Relaxed crystal structures

Mo (Im-3m), relaxed in PBE:
{"group": "Im-3m", "cell": {"a": 3.161}, "sites": [["Mo", "2a", 0, 0, 0]]}

YMo2 (Fd-3m), relaxed in PBE:
{"group": "Fd-3m", "origin": 2, "cell": {"a": 7.813}, "sites": [["Y", "8a", 0.125, 0.125, 0.125], ["Mo", "16d", 0.5, 0.5, 0.5]]}

YZr2Mo6 (P-3m1), relaxed in PBE:
{"group": "P-3m1", "cell": {"a": 5.424, "c": 13.306}, "sites": [["Y", "2d", "1/3", "2/3", 0.0432], ["Zr", "2d", "1/3", "2/3", 0.296], ["Zr", "2c", 0, 0, 0.3775], ["Mo", "1a", 0, 0, 0], ["Mo", "2d", "1/3", "2/3", 0.663], ["Mo", "3f", 0.5, 0, 0.5], ["Mo", "6i", 0.834, 0.166, 0.1726]]}

LuZr2Mo6 (P-3m1), relaxed in PBE:
{"group": "P-3m1", "cell": {"a": 5.405, "c": 13.241}, "sites": [["Lu", "2d", "1/3", "2/3", 0.0428], ["Zr", "2d", "1/3", "2/3", 0.294], ["Zr", "2c", 0, 0, 0.3763], ["Mo", "1a", 0, 0, 0], ["Mo", "2d", "1/3", "2/3", 0.6644], ["Mo", "3f", 0.5, 0, 0.5], ["Mo", "6i", 0.8335, 0.1665, 0.1697]]}

Y2Zr4Mo9Re3 (P-3m1), relaxed in PBE:
{"group": "P-3m1", "cell": {"a": 5.413, "c": 13.215}, "sites": [["Y", "2d", "1/3", "2/3", 0.0422], ["Zr", "2d", "1/3", "2/3", 0.2965], ["Zr", "2c", 0, 0, 0.3767], ["Re", "1a", 0, 0, 0], ["Re", "2d", "1/3", "2/3", 0.6634], ["Mo", "3f", 0.5, 0, 0.5], ["Mo", "6i", 0.8339, 0.1661, 0.172]]}

Zr2Mo3Re (R-3m), relaxed in PBE:
{"group": "R-3m", "cell": {"a": 5.364, "c": 13.132}, "sites": [["Zr", "6c", 0, 0, 0.3741], ["Re", "3a", 0, 0, 0], ["Mo", "9d", 0.5, 0, 0.5]]}

TiMo2 (I4/mmm), relaxed in PBE:
{"group": "I4/mmm", "cell": {"a": 3.147, "c": 9.602}, "sites": [["Ti", "2a", 0, 0, 0], ["Mo", "4e", 0, 0, 0.3269]]}

CeZr2Mo6 (P-3m1), relaxed in PBE:
{"group": "P-3m1", "cell": {"a": 5.393, "c": 13.493}, "sites": [["Ce", "2d", "1/3", "2/3", 0.0389], ["Zr", "2d", "1/3", "2/3", 0.2961], ["Zr", "2c", 0, 0, 0.3779], ["Mo", "1a", 0, 0, 0], ["Mo", "2d", "1/3", "2/3", 0.6606], ["Mo", "3f", 0.5, 0, 0.5], ["Mo", "6i", 0.8347, 0.1653, 0.1766]]}

LaZr2Mo6 (P-3m1), relaxed in PBE:
{"group": "P-3m1", "cell": {"a": 5.432, "c": 13.525}, "sites": [["La", "2d", "1/3", "2/3", 0.0418], ["Zr", "2d", "1/3", "2/3", 0.2983], ["Zr", "2c", 0, 0, 0.3792], ["Mo", "1a", 0, 0, 0], ["Mo", "2d", "1/3", "2/3", 0.6593], ["Mo", "3f", 0.5, 0, 0.5], ["Mo", "6i", 0.8354, 0.1646, 0.1798]]}

Y2Hf4Mo9Re3 (P-3m1), relaxed in PBE:
{"group": "P-3m1", "cell": {"a": 5.389, "c": 13.204}, "sites": [["Y", "2d", "1/3", "2/3", 0.0424], ["Hf", "2d", "1/3", "2/3", 0.2972], ["Hf", "2c", 0, 0, 0.3772], ["Re", "1a", 0, 0, 0], ["Re", "2d", "1/3", "2/3", 0.6632], ["Mo", "3f", 0.5, 0, 0.5], ["Mo", "6i", 0.8342, 0.1658, 0.173]]}

Hf2Mo3Re (R-3m), relaxed in PBE:
{"group": "R-3m", "cell": {"a": 5.336, "c": 13.083}, "sites": [["Hf", "6c", 0, 0, 0.3743], ["Re", "3a", 0, 0, 0], ["Mo", "9d", 0.5, 0, 0.5]]}
